Relaxed structures from a DFT study of Al on Ru's site at the I1 stacking fault on (0001) in Ru (P63/mmc)

They can include metastable forms and reference structures, such as a clean host or a free molecule. Learned potentials proposed many of the starting structures, and made any amorphous part.

A guest at one site (AlRu131), relaxed in r2SCAN:
132
Lattice="8.1128 -4.6839 0 0 9.3679 0 -1.3521 0.7807 23.4827" pbc="T T T"
Ru 6.769 -3.908 2.106
Ru 2.71 -1.564 2.104
Ru 5.417 -1.566 2.106
Ru 1.358 0.777 2.121
Ru 4.062 0.778 2.104
Ru 6.768 0.777 2.109
Ru 0.008 3.118 2.106
Ru 2.712 3.118 2.103
Ru 5.413 3.118 2.108
Ru 1.358 5.462 2.108
Ru 4.063 5.46 2.109
Ru 0.007 7.802 2.103
Ru 4.062 -2.345 4.244
Ru 0.006 -0.004 4.245
Ru 2.711 -0.004 4.243
Ru 5.414 -0.003 4.244
Ru 1.358 2.339 4.245
Ru 6.766 2.337 4.244
Ru 0.006 4.681 4.243
Ru 2.711 4.681 4.244
Ru 5.414 4.68 4.243
Ru 6.766 -2.345 4.252
Ru 4.062 2.338 4.256
Ru 1.358 7.023 4.256
Ru 6.766 -3.906 6.371
Ru 2.711 -1.565 6.373
Ru 5.417 -1.566 6.383
Ru 1.359 0.777 6.385
Ru 4.063 0.777 6.373
Ru 6.767 0.777 6.378
Ru 0.005 3.119 6.371
Ru 2.71 3.12 6.371
Ru 5.412 3.118 6.384
Ru 1.358 5.464 6.384
Ru 4.063 5.461 6.378
Ru 0.005 7.803 6.371
Ru 4.062 -2.343 8.482
Ru 6.771 -2.348 8.493
Ru 0.005 -0.003 8.475
Ru 2.706 -0.001 8.473
Ru 5.412 -0.004 8.482
Ru 1.357 2.34 8.475
Ru 4.055 2.337 8.493
Ru 6.765 2.34 8.481
Ru 0.007 4.68 8.48
Ru 2.708 4.681 8.481
Ru 5.416 4.68 8.48
Ru 1.356 7.029 8.493
Ru 5.409 -1.561 10.656
Al 1.352 0.781 10.656
Ru 4.109 0.782 10.658
Ru 6.759 0.778 10.656
Ru 5.409 3.123 10.656
Ru -0.025 3.169 10.655
Ru 2.732 3.171 10.656
Ru 1.352 5.465 10.656
Ru 4.058 5.467 10.656
Ru 6.708 5.463 10.655
Ru -0.028 7.758 10.656
Ru 2.729 7.76 10.658
Ru 5.405 -3.119 12.831
Ru 1.347 -0.778 12.838
Ru 4.046 -0.775 12.82
Ru 6.756 -0.78 12.831
Ru -0.002 1.562 12.84
Ru 2.7 1.564 12.838
Ru 5.401 1.565 12.833
Ru 1.349 3.9 12.82
Ru 4.052 3.905 12.832
Ru 6.762 3.908 12.82
Ru -0.004 6.248 12.832
Ru 2.697 6.25 12.833
Ru 6.754 -3.899 14.94
Ru 2.699 -1.558 14.942
Ru 5.4 -1.557 14.93
Ru 1.346 0.784 14.927
Ru 4.051 0.784 14.942
Ru 6.754 0.784 14.935
Ru -0.007 3.127 14.94
Ru 2.699 3.126 14.942
Ru 5.405 3.128 14.929
Ru 1.346 5.465 14.929
Ru 4.05 5.468 14.935
Ru -0.005 7.809 14.942
Ru 5.403 -3.119 17.069
Ru 1.346 -0.777 17.068
Ru 4.051 -0.778 17.061
Ru 6.755 -0.778 17.069
Ru -0.007 1.565 17.069
Ru 2.698 1.565 17.068
Ru 5.403 1.565 17.07
Ru 1.346 3.907 17.057
Ru 4.051 3.908 17.069
Ru 6.755 3.907 17.057
Ru -0.007 6.248 17.069
Ru 2.698 6.248 17.07
Ru 6.755 -3.9 19.209
Ru 2.697 -1.557 19.207
Ru 5.4 -1.557 19.207
Ru 1.346 0.784 19.192
Ru 4.048 0.785 19.207
Ru 6.754 0.785 19.204
Ru -0.005 3.126 19.209
Ru 2.697 3.127 19.21
Ru 5.404 3.127 19.205
Ru 1.346 5.467 19.205
Ru 4.049 5.468 19.204
Ru -0.007 7.811 19.21
Ru 5.407 -3.122 21.332
Ru 1.35 -0.779 21.337
Ru 4.054 -0.779 21.333
Ru 6.759 -0.779 21.332
Ru -0.001 1.562 21.339
Ru 2.702 1.562 21.337
Ru 5.406 1.562 21.335
Ru 1.35 3.904 21.332
Ru 4.054 3.904 21.333
Ru 6.759 3.904 21.332
Ru -0.002 6.247 21.333
Ru 2.702 6.247 21.335
Ru 2.706 -1.563 23.463
Ru 5.411 -1.563 23.462
Ru -1.349 0.78 23.459
Ru 1.353 0.78 23.457
Ru 4.058 0.78 23.463
Ru 0.002 3.121 23.459
Ru 2.706 3.122 23.463
Ru 5.411 3.122 23.462
Ru -1.35 5.463 23.46
Ru 1.354 5.463 23.462
Ru 4.059 5.464 23.46
Ru 0.002 7.805 23.463

A guest at one site (AlRu131), relaxed in r2SCAN:
132
Lattice="8.1128 -4.6839 0 0 9.3679 0 -1.3521 0.7807 23.4827" pbc="T T T"
Ru 6.771 -3.908 2.116
Ru 2.712 -1.565 2.102
Ru 5.416 -1.566 2.103
Ru 1.359 0.776 2.108
Ru 4.062 0.777 2.116
Ru 6.768 0.777 2.103
Ru 0.006 3.119 2.108
Ru 2.712 3.119 2.108
Ru 5.416 3.118 2.102
Ru 1.362 5.459 2.116
Ru 4.063 5.461 2.102
Ru 0.007 7.802 2.102
Ru 6.762 -2.347 4.235
Ru 2.714 -0.007 4.237
Ru 4.068 2.337 4.237
Ru 6.767 2.34 4.243
Ru 0.005 4.685 4.235
Ru 2.711 4.685 4.236
Ru 4.061 7.022 4.243
Ru 0.002 9.362 4.236
Ru 5.413 -0.002 4.25
Ru 1.36 2.338 4.262
Ru 5.415 4.681 4.251
Ru 1.358 7.021 4.251
Ru 0.011 3.116 6.349
Ru 6.772 -3.904 6.378
Ru 2.712 -1.565 6.377
Ru 5.413 -1.565 6.377
Ru 1.355 0.781 6.353
Ru 4.057 0.78 6.378
Ru 6.766 0.779 6.377
Ru 2.705 3.12 6.353
Ru 5.416 3.118 6.377
Ru 1.358 5.455 6.378
Ru 4.062 5.464 6.377
Ru 0.004 7.802 6.377
Ru 6.753 -2.356 8.486
Ru 4.061 -2.343 8.487
Ru 2.723 -0.007 8.489
Ru 5.413 -0.003 8.482
Al 1.356 2.34 8.548
Ru 4.072 2.329 8.489
Ru 6.764 2.339 8.487
Ru 0.008 4.697 8.486
Ru 2.704 4.699 8.486
Ru 5.412 4.681 8.483
Ru 1.357 7.024 8.483
Ru -0.013 9.36 8.486
Ru 6.77 -3.901 10.648
Ru 4.051 0.784 10.65
Ru 1.355 5.455 10.648
Ru 2.687 -1.552 10.66
Ru 5.423 -1.549 10.659
Ru 1.347 0.725 10.701
Ru 6.757 0.762 10.659
Ru -0.04 3.146 10.704
Ru 5.392 3.132 10.66
Ru 2.75 3.155 10.701
Ru 4.056 5.448 10.658
Ru 0.014 7.816 10.658
Ru 1.348 -0.778 12.82
Ru 4.055 -0.777 12.83
Ru 6.758 -0.779 12.818
Ru -0.006 1.561 12.827
Ru 2.702 1.563 12.826
Ru 5.405 1.561 12.83
Ru 1.349 3.908 12.827
Ru 4.052 3.905 12.82
Ru 6.755 3.907 12.831
Ru 2.698 6.249 12.831
Ru 5.403 6.244 12.83
Ru -0.001 6.25 12.83
Ru 6.758 -3.898 14.927
Ru 2.698 -1.558 14.935
Ru 5.403 -1.56 14.931
Ru 1.348 0.788 14.94
Ru 4.047 0.786 14.928
Ru 6.757 0.785 14.931
Ru -0.006 3.126 14.942
Ru 2.696 3.123 14.94
Ru 5.402 3.126 14.935
Ru 1.346 5.465 14.927
Ru 4.051 5.469 14.933
Ru -0.007 7.809 14.933
Ru 5.403 -3.12 17.071
Ru 1.345 -0.777 17.063
Ru 4.052 -0.776 17.068
Ru 6.756 -0.778 17.064
Ru -0.008 1.564 17.068
Ru 2.7 1.564 17.071
Ru 5.403 1.563 17.068
Ru 1.346 3.909 17.068
Ru 4.05 3.908 17.063
Ru 6.753 3.908 17.067
Ru -0.005 6.249 17.071
Ru 2.696 6.249 17.067
Ru 2.697 -1.557 19.206
Ru 5.402 -1.558 19.204
Ru 1.345 0.785 19.205
Ru 4.048 0.785 19.202
Ru 6.754 0.785 19.204
Ru -0.007 3.127 19.212
Ru 2.697 3.127 19.205
Ru 5.401 3.127 19.206
Ru 1.346 5.47 19.202
Ru 4.05 5.469 19.205
Ru 6.753 5.467 19.202
Ru -0.007 7.81 19.205
Ru 5.408 -3.122 21.335
Ru 1.35 -0.778 21.33
Ru 4.055 -0.779 21.334
Ru 6.76 -0.78 21.326
Ru -0.003 1.562 21.329
Ru 2.703 1.562 21.335
Ru 5.406 1.562 21.334
Ru 1.35 3.905 21.329
Ru 4.053 3.904 21.33
Ru 6.758 3.906 21.334
Ru -0.001 6.245 21.335
Ru 2.701 6.246 21.334
Ru 2.706 -1.563 23.461
Ru 5.413 -1.563 23.457
Ru -1.35 0.782 23.455
Ru 1.354 0.781 23.459
Ru 4.056 0.781 23.46
Ru 0.003 3.121 23.475
Ru 2.705 3.121 23.459
Ru 5.411 3.122 23.461
Ru -1.348 5.462 23.457
Ru 1.352 5.463 23.455
Ru 4.06 5.464 23.46
Ru 0.002 7.804 23.46

A guest at one site (AlRu131), relaxed in r2SCAN:
132
Lattice="8.1128 -4.6839 0 0 9.3679 0 -1.3521 0.7807 23.4827" pbc="T T T"
Ru 5.416 -1.566 2.11
Ru 1.359 0.777 2.124
Ru 4.069 0.778 2.101
Ru 6.769 0.776 2.103
Ru 0.003 3.124 2.101
Ru 2.716 3.123 2.098
Ru 5.415 3.118 2.109
Ru 1.359 5.462 2.109
Ru 4.065 5.46 2.103
Ru 6.761 5.462 2.101
Ru 0.006 7.796 2.098
Ru 2.713 7.796 2.101
Ru 4.064 -2.345 4.246
Ru 6.768 -2.346 4.249
Ru 2.713 -0.005 4.213
Ru 5.415 -0.005 4.246
Ru 1.36 2.34 4.212
Ru 4.061 2.339 4.249
Ru 6.766 2.338 4.245
Ru 0.007 4.681 4.245
Ru 2.71 4.682 4.245
Ru 5.415 4.679 4.245
Ru 1.357 7.024 4.249
Ru 0.006 9.362 4.212
Ru 6.758 -3.897 6.38
Ru 5.412 -1.563 6.38
Al 1.358 0.777 6.367
Ru 4.073 0.787 6.381
Ru 6.767 0.777 6.381
Ru -0.007 3.122 6.38
Ru 2.725 3.122 6.38
Ru 5.418 3.12 6.38
Ru 1.359 5.458 6.38
Ru 4.063 5.461 6.381
Ru 0.01 7.789 6.38
Ru 2.707 7.789 6.381
Ru 4.064 -2.343 8.488
Ru 6.764 -2.344 8.486
Ru 0.009 -0.002 8.517
Ru 2.702 0.002 8.519
Ru 5.413 -0.006 8.488
Ru 1.358 2.335 8.517
Ru 4.061 2.341 8.485
Ru 6.764 2.34 8.488
Ru 0.006 4.683 8.488
Ru 2.708 4.683 8.488
Ru 5.413 4.679 8.488
Ru 1.355 7.022 8.485
Ru 1.351 0.782 10.629
Ru 2.719 -1.558 10.665
Ru 5.402 -1.558 10.655
Ru 4.061 0.766 10.665
Ru 6.761 0.782 10.662
Ru 0.01 3.138 10.667
Ru 2.695 3.136 10.667
Ru 5.415 3.128 10.652
Ru 6.752 5.448 10.667
Ru 1.351 5.456 10.652
Ru 4.055 5.463 10.662
Ru -0.016 7.808 10.667
Ru 5.405 -3.121 12.827
Ru 1.348 -0.777 12.832
Ru 4.052 -0.778 12.828
Ru 6.757 -0.778 12.827
Ru -0.006 1.565 12.833
Ru 2.699 1.563 12.832
Ru 5.402 1.565 12.828
Ru 1.349 3.905 12.829
Ru 4.053 3.905 12.828
Ru 6.758 3.905 12.829
Ru -0.003 6.248 12.828
Ru 2.698 6.249 12.828
Ru 6.756 -3.898 14.938
Ru 2.697 -1.558 14.937
Ru 5.405 -1.559 14.934
Ru 1.344 0.785 14.929
Ru 4.05 0.785 14.937
Ru 6.754 0.785 14.934
Ru -0.007 3.124 14.938
Ru 2.699 3.125 14.939
Ru 5.401 3.125 14.934
Ru 1.346 5.469 14.934
Ru 4.049 5.468 14.934
Ru -0.005 7.81 14.939
Ru 5.401 -3.119 17.066
Ru 1.346 -0.776 17.068
Ru 4.051 -0.777 17.065
Ru 6.754 -0.776 17.066
Ru -0.004 1.564 17.075
Ru 2.697 1.565 17.068
Ru 5.403 1.564 17.067
Ru 1.346 3.908 17.064
Ru 4.049 3.908 17.067
Ru 6.753 3.907 17.064
Ru -0.007 6.249 17.067
Ru 2.699 6.248 17.067
Ru 6.755 -3.899 19.202
Ru 2.696 -1.557 19.205
Ru 5.401 -1.557 19.204
Ru 1.345 0.785 19.199
Ru 4.049 0.786 19.205
Ru 6.754 0.785 19.205
Ru -0.007 3.125 19.202
Ru 2.698 3.126 19.206
Ru 5.401 3.126 19.203
Ru 1.345 5.469 19.203
Ru 4.049 5.468 19.205
Ru -0.006 7.811 19.206
Ru 5.407 -3.122 21.329
Ru 1.349 -0.778 21.33
Ru 4.055 -0.78 21.332
Ru 6.76 -0.78 21.329
Ru -0.002 1.562 21.345
Ru 2.7 1.562 21.33
Ru 5.406 1.563 21.334
Ru 1.35 3.904 21.328
Ru 4.053 3.905 21.333
Ru 6.759 3.905 21.328
Ru -0.003 6.248 21.333
Ru 2.702 6.246 21.334
Ru 2.707 -1.563 23.458
Ru 5.412 -1.564 23.466
Ru -1.35 0.78 23.461
Ru 1.354 0.78 23.461
Ru 4.059 0.78 23.458
Ru 0.002 3.121 23.461
Ru 2.705 3.119 23.467
Ru 5.41 3.12 23.457
Ru -1.35 5.464 23.458
Ru 1.355 5.464 23.457
Ru 4.058 5.464 23.458
Ru 0.003 7.807 23.467

A guest at one site (AlRu131), relaxed in r2SCAN:
132
Lattice="8.1128 -4.6839 0 0 9.3679 0 -1.3521 0.7807 23.4827" pbc="T T T"
Ru 6.755 -3.897 2.107
Ru 5.414 -1.565 2.107
Al 1.359 0.776 2.115
Ru 4.079 0.786 2.109
Ru 6.768 0.776 2.108
Ru -0.008 3.125 2.107
Ru 2.73 3.126 2.108
Ru 5.419 3.119 2.107
Ru 1.36 5.457 2.107
Ru 4.064 5.46 2.108
Ru 0.01 7.782 2.108
Ru 2.711 7.784 2.109
Ru 6.769 -2.347 4.244
Ru 4.06 2.338 4.245
Ru 6.767 2.338 4.25
Ru 2.71 4.68 4.25
Ru 1.358 7.025 4.245
Ru 4.064 -2.345 4.251
Ru 2.714 -0.006 4.281
Ru 5.415 -0.005 4.251
Ru 1.361 2.34 4.278
Ru 0.009 4.68 4.25
Ru 5.416 4.678 4.25
Ru 0.006 9.361 4.278
Ru 6.763 -3.904 6.388
Ru 5.416 -1.566 6.377
Ru 1.357 0.778 6.368
Ru 4.068 0.781 6.389
Ru 6.768 0.777 6.385
Ru 0.002 3.121 6.388
Ru 2.715 3.12 6.391
Ru 5.414 3.118 6.376
Ru 1.358 5.462 6.376
Ru 4.063 5.461 6.385
Ru 0.008 7.799 6.391
Ru 2.71 7.797 6.389
Ru 4.061 -2.344 8.49
Ru 6.767 -2.345 8.483
Ru 2.708 -0.002 8.489
Ru 5.413 -0.003 8.49
Ru 1.356 2.341 8.49
Ru 4.061 2.34 8.481
Ru 6.765 2.339 8.489
Ru 0.005 4.682 8.49
Ru 2.709 4.682 8.489
Ru 5.413 4.681 8.49
Ru 1.356 7.023 8.481
Ru 0.003 9.365 8.49
Ru 1.355 0.779 10.64
Ru 2.703 -1.557 10.662
Ru 5.411 -1.563 10.661
Ru 4.052 0.78 10.662
Ru 6.761 0.78 10.655
Ru 0.001 3.127 10.663
Ru 2.703 3.121 10.666
Ru 5.409 3.126 10.656
Ru 1.349 5.463 10.656
Ru 4.057 5.464 10.655
Ru 6.758 5.462 10.663
Ru 0 7.809 10.666
Ru 5.404 -3.121 12.826
Ru 4.053 -0.778 12.825
Ru 6.756 -0.778 12.826
Ru -0.003 1.563 12.832
Ru 2.699 1.566 12.827
Ru 5.404 1.563 12.828
Ru 1.349 3.907 12.825
Ru 4.05 3.906 12.827
Ru 6.756 3.904 12.825
Ru -0.005 6.249 12.827
Ru 2.7 6.249 12.828
Ru 1.346 8.59 12.827
Ru 6.756 -3.898 14.929
Ru 2.697 -1.557 14.933
Ru 5.402 -1.558 14.933
Ru 1.344 0.785 14.927
Ru 4.049 0.785 14.933
Ru 6.754 0.784 14.933
Ru -0.007 3.124 14.929
Ru 2.697 3.125 14.935
Ru 5.402 3.125 14.932
Ru 1.346 5.469 14.932
Ru 4.05 5.469 14.933
Ru -0.006 7.812 14.935
Ru 5.403 -3.119 17.061
Ru 1.344 -0.775 17.061
Ru 4.051 -0.778 17.063
Ru 6.755 -0.778 17.061
Ru -0.006 1.565 17.081
Ru 2.695 1.566 17.061
Ru 5.402 1.565 17.067
Ru 1.346 3.906 17.059
Ru 4.048 3.907 17.064
Ru 6.755 3.907 17.059
Ru 2.698 6.25 17.067
Ru -0.008 6.251 17.064
Ru 6.753 -3.899 19.203
Ru 2.696 -1.557 19.2
Ru 5.401 -1.557 19.21
Ru 1.345 0.785 19.203
Ru 4.049 0.786 19.2
Ru 6.752 0.786 19.2
Ru -0.007 3.127 19.203
Ru 2.695 3.126 19.212
Ru 5.401 3.126 19.199
Ru 1.345 5.469 19.199
Ru 4.048 5.469 19.2
Ru -0.007 7.812 19.212
Ru 4.054 -0.779 21.337
Ru 6.755 -0.776 21.324
Ru -0.003 1.563 21.346
Ru 2.706 1.565 21.325
Ru 5.406 1.563 21.33
Ru 1.354 3.907 21.323
Ru 4.053 3.904 21.336
Ru 6.758 3.899 21.323
Ru -0.003 6.248 21.336
Ru 2.702 6.246 21.33
Ru 5.402 6.247 21.324
Ru 1.35 8.584 21.325
Ru 1.354 0.78 23.431
Ru 0.004 3.122 23.432
Ru -1.35 10.146 23.432
Ru 2.707 -1.562 23.459
Ru 5.413 -1.564 23.463
Ru 4.058 0.778 23.459
Ru 2.704 3.12 23.464
Ru 5.41 3.122 23.458
Ru -1.349 5.464 23.458
Ru 1.353 5.464 23.458
Ru 4.058 5.462 23.458
Ru 0.002 7.808 23.464

A guest at one site (AlRu131), relaxed in r2SCAN:
132
Lattice="8.1128 -4.6839 0 0 9.3679 0 -1.3521 0.7807 23.4827" pbc="T T T"
Ru 6.767 -3.907 2.14
Ru 2.711 -1.565 2.106
Ru 5.415 -1.567 2.11
Ru 1.36 0.779 2.141
Ru 4.063 0.778 2.111
Ru 6.769 0.776 2.111
Ru 0.008 3.117 2.106
Ru 2.713 3.118 2.111
Ru 5.417 3.119 2.106
Ru 1.358 5.46 2.111
Ru 4.064 5.462 2.11
Ru 0.005 7.8 2.141
Ru 4.062 -2.345 4.246
Ru 0.006 -0.004 4.231
Ru 4.064 2.339 4.245
Ru 0.006 4.679 4.245
Ru 6.766 -2.341 4.256
Ru 2.717 -0.005 4.257
Ru 5.414 -0.003 4.252
Ru 1.36 2.344 4.258
Ru 6.763 2.335 4.258
Ru 2.71 4.681 4.252
Ru 5.41 4.679 4.256
Ru 1.363 7.018 4.257
Ru 6.767 -3.907 6.381
Ru 2.711 -1.565 6.377
Ru 5.415 -1.564 6.383
Ru 1.358 0.777 6.381
Ru 4.064 0.776 6.384
Ru 6.766 0.776 6.384
Ru 0.007 3.117 6.374
Ru 2.711 3.12 6.384
Ru 5.416 3.12 6.374
Ru 1.36 5.46 6.384
Ru 4.062 5.46 6.383
Ru 0.007 7.803 6.381
Ru 4.06 -2.344 8.489
Ru 6.767 -2.347 8.49
Ru 0.004 -0.003 8.476
Ru 2.709 -0.001 8.49
Ru 5.413 -0.003 8.487
Ru 1.356 2.34 8.491
Ru 4.063 2.34 8.487
Ru 6.765 2.34 8.491
Ru 0.005 4.679 8.487
Ru 2.709 4.681 8.487
Ru 5.416 4.681 8.49
Ru 1.355 7.023 8.49
Ru 6.76 -3.903 10.67
Ru 2.707 -1.563 10.656
Ru 5.407 -1.565 10.655
Ru 1.354 0.786 10.66
Ru 4.054 0.781 10.657
Ru 6.762 0.786 10.656
Ru 0.004 3.121 10.656
Ru 2.7 3.119 10.656
Ru 5.412 3.12 10.656
Ru 1.351 5.466 10.657
Ru 4.059 5.468 10.655
Ru -0.004 7.803 10.66
Ru 5.407 -3.122 12.822
Ru 1.347 -0.778 12.826
Ru 4.052 -0.778 12.826
Ru 6.757 -0.777 12.827
Ru -0.004 1.564 12.823
Ru 2.699 1.563 12.825
Ru 5.404 1.564 12.827
Ru 1.348 3.906 12.827
Ru 4.051 3.905 12.827
Ru 6.756 3.905 12.823
Ru -0.004 6.249 12.825
Ru 2.7 6.248 12.826
Ru 6.755 -3.9 14.945
Ru 2.696 -1.557 14.931
Ru 5.404 -1.559 14.927
Ru 1.344 0.783 14.929
Ru 4.051 0.784 14.933
Ru 6.755 0.783 14.932
Ru -0.007 3.125 14.928
Ru 2.7 3.127 14.932
Ru 5.403 3.128 14.928
Ru 1.347 5.468 14.933
Ru 4.052 5.467 14.927
Ru -0.006 7.812 14.929
Ru 5.402 -3.119 17.065
Ru 1.345 -0.776 17.071
Ru 4.051 -0.776 17.061
Ru 6.755 -0.779 17.072
Ru -0.005 1.565 17.064
Ru 2.698 1.565 17.061
Ru 5.401 1.564 17.061
Ru 1.346 3.908 17.061
Ru 4.052 3.908 17.072
Ru 6.755 3.905 17.064
Ru -0.006 6.249 17.061
Ru 2.698 6.248 17.061
Ru 6.754 -3.899 19.218
Ru 2.695 -1.556 19.207
Ru 5.401 -1.551 19.196
Ru 1.35 0.782 19.196
Ru 4.049 0.785 19.2
Ru 6.753 0.783 19.208
Ru -0.006 3.132 19.195
Ru 2.698 3.128 19.208
Ru 5.397 3.123 19.195
Ru 1.344 5.469 19.2
Ru 4.043 5.466 19.196
Ru -0.002 7.807 19.196
Ru 5.407 -3.122 21.302
Ru 1.347 -0.778 21.337
Ru 4.051 -0.779 21.331
Ru 6.759 -0.782 21.336
Ru -0.004 1.565 21.302
Ru 2.701 1.564 21.331
Ru 5.406 1.562 21.33
Ru 1.35 3.906 21.33
Ru 4.056 3.905 21.336
Ru 6.756 3.904 21.302
Ru -0.004 6.247 21.331
Ru 2.7 6.249 21.331
Ru 2.708 -1.564 23.462
Ru 5.412 -1.546 23.46
Al -1.349 0.779 23.468
Ru 1.366 0.771 23.463
Ru 4.058 0.78 23.462
Ru -0.001 3.138 23.462
Ru 2.703 3.12 23.461
Ru 5.394 3.116 23.462
Ru -1.351 5.467 23.461
Ru 1.353 5.464 23.462
Ru 4.045 5.454 23.46
Ru 0.015 7.8 23.463
